Relaxed surfaces of Nb3MgAl5Ga6O24 (Cm)

Miller indices refer to the conventional cell with roughly a = 12.1 Å, b = 9.0 Å, c = 9.6 Å, beta = 124.7°. A slab's termination, or an adsorbate's site, needn't be the most stable one. Unless it was free, the lattice is the bulk crystal's, which may come from another functional.

A (20-1) slab (10 Al, 12 Ga, 2 Mg, 6 Nb and 48 O atoms), relaxed in r2SCAN with the first 36 atoms held:
78
Lattice="8.9664 0 0 -4.4832 7.8922 0 0 0 27.4293" pbc="T T F"
O 0 5.604 11.34
O -2.853 5.679 11.31
O 2.853 5.679 11.31
O 2.885 3.084 11.643
O 6.081 3.084 11.643
Al -1.493 4.446 11.588
Al 1.493 4.446 11.588
Mg 4.483 4.463 11.604
O 0 3.134 11.683
O 3.033 0.149 11.954
O 5.934 0.149 11.954
O 0 0.188 12.102
Ga 2.982 1.726 12.913
Ga 5.985 1.726 12.913
Ga 0 1.783 12.995
O -1.521 4.731 13.44
O 1.521 4.731 13.44
O 4.483 4.824 13.532
O 4.483 1.908 13.942
O 1.518 1.87 13.99
O 7.448 1.87 13.99
Ga 0 4.838 14.432
Ga 2.989 4.941 14.516
Ga 5.978 4.941 14.516
O 0 6.449 15.305
O -3.032 6.541 15.448
O 3.032 6.541 15.448
O 0 3.443 15.653
O 3.003 3.507 15.745
O 5.963 3.507 15.745
Al 1.505 2.164 15.836
Al 4.483 2.17 15.803
Al 7.461 2.164 15.836
O 0 1.024 16.093
O 3.005 1.014 16.056
O 5.961 1.014 16.056
O 2.955 5.043 7.372
O 6.012 5.043 7.372
O 0 5.107 7.417
Ga 4.483 5.215 8.211
Ga -1.496 5.311 8.3
Ga 1.496 5.311 8.3
O 4.483 6.806 9.282
O -1.443 6.917 9.401
O 1.443 6.917 9.401
O 4.483 3.79 9.561
O -1.474 3.879 9.686
O 1.474 3.879 9.686
O 1.483 1.453 9.846
O 7.483 1.453 9.846
O 4.483 1.441 9.903
Al 0 2.632 9.885
Al 2.99 2.617 9.883
Al 5.976 2.617 9.883
Nb 0 7.42 10.602
Nb -3.136 7.433 10.669
Nb 3.136 7.433 10.669
Nb -1.35 7.04 16.767
Nb 1.35 7.04 16.767
Nb 4.483 7.106 16.829
Al 3.014 3.998 17.508
Al 5.953 3.998 17.508
O 4.483 5.179 17.531
O -1.657 5.263 17.542
O 1.657 5.263 17.542
O 1.64 2.726 17.672
O 7.326 2.726 17.672
O 4.483 2.767 17.735
Mg 0 3.977 17.695
O -3.037 7.674 17.994
O 3.037 7.674 17.994
O 0 7.716 18.121
Ga 1.526 1.396 19.072
Ga 7.441 1.396 19.072
Ga 4.483 1.392 19.198
O 0 1.837 19.829
O 2.966 1.569 20.059
O 6 1.569 20.059

A (010) slab (15 Al, 18 Ga, 3 Mg, 9 Nb and 72 O atoms), relaxed in r2SCAN:
117
Lattice="9.6138 0 0 -2.6537 9.9325 0 0 0 30.0157" pbc="T T F"
O -2.435 9.711 6.038
Nb -0.067 0.482 7.577
O 8.231 1.759 7.608
Ga 3.176 0.052 8.754
Ga 5.519 0.15 8.843
O 1.465 0.692 8.802
O 0.443 8.148 8.929
O -0.495 3.786 9.039
O 7.389 6.187 8.968
O 6.163 9.236 8.96
O 6.156 1.81 9.202
Al 7.86 2.587 9.192
Al -0.903 7.146 9.443
O 3.211 8.89 10.261
O 3.912 1.052 10.443
Ga 0.377 4.418 10.419
Ga 6.659 5.4 10.39
Mg 1.7 7.574 10.536
O 8.576 1.565 10.583
O 2.216 4.352 10.563
O 4.831 5.534 10.579
Nb 6.898 9.79 10.621
O 6.884 3.525 10.657
O 0.1 6.282 10.686
O -1.564 8.225 10.729
Al 5.356 2.288 10.755
Nb 3.506 4.969 11.729
Ga 3.871 9.449 11.877
Ga 3.092 0.379 11.961
O 1.26 0.609 11.953
O 4.502 3.22 12.043
O 7.372 6.041 12.022
O 5.715 9.134 11.975
O 6.28 1.384 12.067
Al 7.908 2.606 12.069
O -0.278 3.773 12.051
O 2.593 6.627 12.106
O 0.732 8.459 12.138
Al -0.818 7.247 12.154
O 8.652 1.542 13.396
O 6.856 3.446 13.441
O 3.868 1.083 13.476
Al 5.267 2.33 13.55
O 2.386 4.34 13.522
Ga 0.542 4.514 13.494
Ga 6.593 5.294 13.476
O 4.757 5.544 13.539
Al 1.782 7.555 13.509
O 3.152 8.819 13.451
O 0.178 6.382 13.555
O -1.593 8.185 13.571
Nb -2.618 9.893 13.668
Ga 3.206 0.356 15.008
O 1.395 0.673 15.008
O 6.153 1.382 15.008
Mg 7.912 2.585 15.008
O 4.552 3.252 15.008
O -0.144 3.816 15.008
Nb 3.568 4.98 15.008
O 7.386 5.955 15.008
O 2.532 6.663 15.008
Al -0.839 7.239 15.008
O 0.804 8.434 15.008
O 5.646 9.14 15.008
Ga 3.842 9.497 15.008
Nb -2.618 9.893 16.348
O -1.593 8.185 16.445
O 3.868 1.083 16.54
Al 5.267 2.33 16.466
O 2.386 4.34 16.494
Ga 0.542 4.514 16.522
Ga 6.593 5.294 16.54
O 4.757 5.544 16.477
O 0.178 6.382 16.461
Al 1.782 7.555 16.507
O 8.652 1.542 16.62
O 6.856 3.446 16.575
O 3.152 8.819 16.564
O 6.28 1.384 17.949
Al 7.908 2.606 17.946
O 2.593 6.627 17.91
Al -0.818 7.247 17.862
O 0.732 8.459 17.878
O 4.502 3.22 17.973
O -0.278 3.773 17.965
O 7.372 6.041 17.993
O 5.715 9.134 18.041
Ga 3.092 0.379 18.055
O 1.26 0.609 18.063
Ga 3.871 9.449 18.139
Nb 3.506 4.969 18.286
Al 5.356 2.288 19.26
O 0.1 6.282 19.329
O -1.564 8.225 19.286
O 8.576 1.565 19.433
O 6.884 3.525 19.358
O 4.831 5.534 19.437
Nb 6.898 9.79 19.394
O 2.216 4.352 19.452
Mg 1.7 7.574 19.479
O 3.912 1.052 19.572
Ga 0.377 4.418 19.597
Ga 6.659 5.4 19.626
O 3.211 8.89 19.755
Al -0.903 7.146 20.572
O 6.156 1.81 20.814
Al 7.86 2.587 20.824
O -0.495 3.786 20.977
O 7.389 6.187 21.048
O 0.443 8.148 21.087
O 6.163 9.236 21.056
Ga 5.519 0.15 21.173
O 1.465 0.692 21.213
Ga 3.176 0.052 21.262
Nb -0.067 0.482 22.439
O 8.231 1.759 22.407
O -2.435 9.711 23.977

A (10-1) slab (15 Al, 18 Ga, 3 Mg, 9 Nb and 72 O atoms), relaxed in r2SCAN with the first 39 atoms held:
117
Lattice="8.9664 0 0 0 10.2809 0 0 0 27.6331" pbc="T T F"
O 1.598 2.267 12.034
O 7.368 2.267 12.034
O 4.483 2.284 12.095
Ga 1.502 0.422 12.261
Ga 7.465 0.422 12.261
O 0 6.732 12.331
Ga 4.483 0.419 12.361
O 3.032 6.723 12.5
O 5.935 6.723 12.5
Mg 0 3.405 12.813
Al 2.99 3.4 12.791
Al 5.976 3.4 12.791
O 0 10.244 13.2
O 2.965 10.185 13.216
O 6.001 10.185 13.216
O 4.483 4.483 13.272
O 1.631 4.561 13.291
O 7.336 4.561 13.291
Nb 1.349 6.362 13.837
Nb 4.483 6.378 13.839
Nb 7.618 6.362 13.837
O 1.478 8.278 14.384
O 4.483 8.264 14.419
O 7.488 8.278 14.384
O 2.962 2.542 14.455
O 6.004 2.542 14.455
O 0 2.562 14.585
Al 2.978 9.337 14.882
Al 5.988 9.337 14.882
Al 0 9.361 14.859
O 3.033 6.092 15.202
O 5.934 6.092 15.202
Ga 4.483 2.044 15.321
O 0 6.036 15.344
Ga 1.494 2.078 15.449
Ga 7.472 2.078 15.449
O 4.483 0.198 15.487
O 1.48 0.196 15.599
O 7.487 0.196 15.599
Ga 0 4.268 7.128
O 2.851 6.238 7.445
O 6.116 6.238 7.445
O 0 6.246 7.644
Ga 2.884 4.544 7.949
Ga 6.082 4.544 7.949
O 4.483 0.33 8.024
O 1.493 0.496 8.032
O 7.474 0.496 8.032
Mg 4.483 7.317 8.102
Al 1.436 7.208 8.245
Al 7.53 7.208 8.245
O 4.483 3.824 8.471
O 2.795 8.479 8.499
O 6.172 8.479 8.499
O 1.44 3.781 8.595
O 7.527 3.781 8.595
O 0 8.454 8.557
Nb 2.98 0.002 9.138
Nb 5.986 0.002 9.138
Nb 0 0.065 9.076
O 3.008 1.911 9.785
O 5.958 1.911 9.785
O 0 1.856 9.896
O 1.536 6.507 9.927
O 4.483 6.468 9.909
O 7.431 6.507 9.927
Al 1.476 2.946 10.225
Al 4.483 2.938 10.223
Al 7.49 2.946 10.225
O 1.507 9.964 10.559
O 4.483 9.987 10.596
O 7.46 9.964 10.559
Ga 0 5.895 10.67
Ga 3.013 5.981 10.828
Ga 5.953 5.981 10.828
O 0 4.089 10.897
O 3.027 4.111 10.956
O 5.939 4.111 10.956
O 0 8.679 16.702
O 2.903 8.654 16.702
O 6.063 8.654 16.702
Ga 2.977 6.819 16.848
Ga 5.989 6.819 16.848
Ga 0 6.848 16.98
O 4.483 2.73 17.104
O 1.502 2.826 17.163
O 7.464 2.826 17.163
Al 1.463 9.777 17.442
Al 7.504 9.777 17.442
Mg 4.483 9.82 17.479
O 1.524 6.253 17.768
O 7.443 6.253 17.768
O 4.483 6.385 17.807
O 0 0.6 17.866
O 2.851 0.623 17.922
O 6.115 0.623 17.922
Nb 0 2.426 18.603
Nb 2.983 2.416 18.552
Nb 5.983 2.416 18.552
O 0 4.335 19.111
O 1.431 8.893 19.076
O 7.536 8.893 19.076
O 2.991 4.369 19.156
O 5.976 4.369 19.156
Al 1.462 5.529 19.419
Al 4.483 5.506 19.403
Al 7.504 5.529 19.419
O 4.483 9.052 19.481
O 1.493 2.123 19.713
O 4.483 2.082 19.67
O 7.473 2.123 19.713
Ga 2.901 8.268 19.838
Ga 6.065 8.268 19.838
O 0 6.482 20.086
O 2.994 6.503 20.165
O 5.973 6.503 20.165
Ga 0 8.447 20.503

A (40-3) slab (20 Al, 24 Ga, 4 Mg, 12 Nb and 96 O atoms), relaxed in r2SCAN with the first 66 atoms held:
156
Lattice="8.9664 0 0 -4.4832 17.2972 0 0 0 26.1508" pbc="T T F"
O 2.885 10.34 11.063
O 6.081 10.34 11.063
O 0 10.373 11.117
Ga 4.483 3.614 11.529
Al -1.493 11.635 11.488
Al 1.493 11.635 11.488
Mg 4.483 11.646 11.508
Ga 1.494 3.681 11.643
Ga 7.472 3.681 11.643
O 0 12.807 11.661
O -2.853 12.888 11.658
O 2.853 12.888 11.658
Nb -3.135 14.769 11.701
Nb 0 14.784 11.699
Nb 3.135 14.769 11.701
O -3.005 16.761 11.713
O 3.005 16.761 11.713
Ga 2.982 8.623 11.777
Ga 5.985 8.623 11.777
O 0 16.758 11.751
Al 0 0.635 11.88
Al 2.978 0.618 11.909
Al 5.988 0.618 11.909
Ga 0 8.648 11.875
O 4.483 1.881 12.185
O 1.48 1.909 12.293
O 7.487 1.909 12.293
O -1.518 8.382 12.837
O 1.518 8.382 12.837
O 4.483 8.435 12.805
O 4.483 4.818 12.91
O 1.451 4.854 13.076
O 7.515 4.854 13.076
O -1.45 14.875 13.088
O 1.45 14.875 13.088
O 4.483 14.86 13.24
O -1.521 11.255 13.322
O 1.521 11.255 13.322
O 4.483 11.309 13.441
O 2.885 0.437 13.824
O 6.081 0.437 13.824
O 0 0.469 13.878
Al 1.493 1.732 14.248
Al 7.473 1.732 14.248
Mg 4.483 1.743 14.269
Ga 0 11.008 14.289
O 0 2.904 14.421
O 2.853 2.984 14.419
O 6.114 2.984 14.419
Ga 2.989 11.075 14.403
Ga 5.978 11.075 14.403
Nb 0 4.881 14.459
Nb 3.135 4.866 14.461
Nb 5.832 4.866 14.461
O 0 6.854 14.511
O 3.005 6.858 14.473
O 5.961 6.858 14.473
Ga -1.502 16.017 14.538
Ga 1.502 16.017 14.538
Al 4.483 8.029 14.641
Ga 4.483 16.042 14.635
Al -1.505 8.012 14.669
Al 1.505 8.012 14.669
O 0 9.274 14.946
O 3.003 9.302 15.054
O 5.963 9.302 15.054
O 0 7.468 7.621
O 2.988 7.609 7.576
O 5.978 7.609 7.576
O -2.948 13.738 7.782
O 0 13.683 7.834
O 2.948 13.738 7.782
O 1.629 3.105 8.33
O 7.337 3.105 8.33
O 4.483 3.175 8.496
Ga 4.483 1.081 8.601
Ga 4.483 13.613 8.63
Mg 0 4.294 8.692
O 1.685 5.569 8.73
O 7.282 5.569 8.73
Nb 4.483 7.502 8.698
Al 3.045 4.234 8.828
Al 5.921 4.234 8.828
O 4.483 5.562 8.779
Nb -1.505 7.468 8.767
Nb 1.505 7.468 8.767
O 4.483 9.52 8.846
O -1.491 9.551 8.753
O 1.491 9.551 8.753
Ga -1.49 13.669 8.764
Ga 1.49 13.669 8.764
Ga 1.598 1.572 9.229
Ga 7.369 1.572 9.229
Al 0 10.601 9.247
Al 2.985 10.612 9.25
Al 5.981 10.612 9.25
O 4.483 11.804 9.387
O -1.48 11.818 9.538
O 1.48 11.818 9.538
O 0 1.035 9.952
O 3.023 1.035 10.101
O 5.944 1.035 10.101
O 2.985 7.612 10.223
O 5.982 7.612 10.223
O 4.483 14.717 10.174
O 0 7.646 10.251
O -1.437 14.744 10.34
O 1.437 14.744 10.34
O 0 3.908 10.646
O 2.954 4.022 10.631
O 6.012 4.022 10.631
O -2.957 15.636 15.547
O 2.957 15.636 15.547
O 0 15.788 15.564
O 1.438 4.983 15.839
O 7.528 4.983 15.839
O 4.483 4.959 15.984
O 0 11.968 15.954
O -2.965 12.061 15.977
O 2.965 12.061 15.977
O 1.456 1.241 16.069
O 7.511 1.241 16.069
O 4.483 1.463 16.426
O -1.691 7.834 16.538
O 1.691 7.834 16.538
O 4.483 7.844 16.653
Al 3.026 9.051 16.877
Al 5.94 9.051 16.877
Ga 2.9 0.832 17.013
Ga 6.067 0.832 17.013
Mg 0 8.774 17.187
O 4.483 14.106 17.329
Al 0 15.317 17.329
Al -3.01 15.364 17.326
Al 3.01 15.364 17.326
Ga -1.53 6.102 17.36
Ga 1.53 6.102 17.36
O 4.483 10.141 17.357
Nb -1.495 12.068 17.433
Nb 1.495 12.068 17.433
O -1.492 14.129 17.412
O 1.492 14.129 17.412
Ga 0 1.182 17.526
Ga 4.483 6.022 17.534
O -1.663 10.14 17.489
O 1.663 10.14 17.489
Nb 4.483 12.168 17.485
O 4.483 16.44 17.709
O -1.491 16.487 17.775
O 1.491 16.487 17.775
O 0 6.59 18.163
O 2.947 5.889 18.395
O 6.019 5.889 18.395
O 0 12.09 18.591
O -2.999 12.193 18.617
O 2.999 12.193 18.617
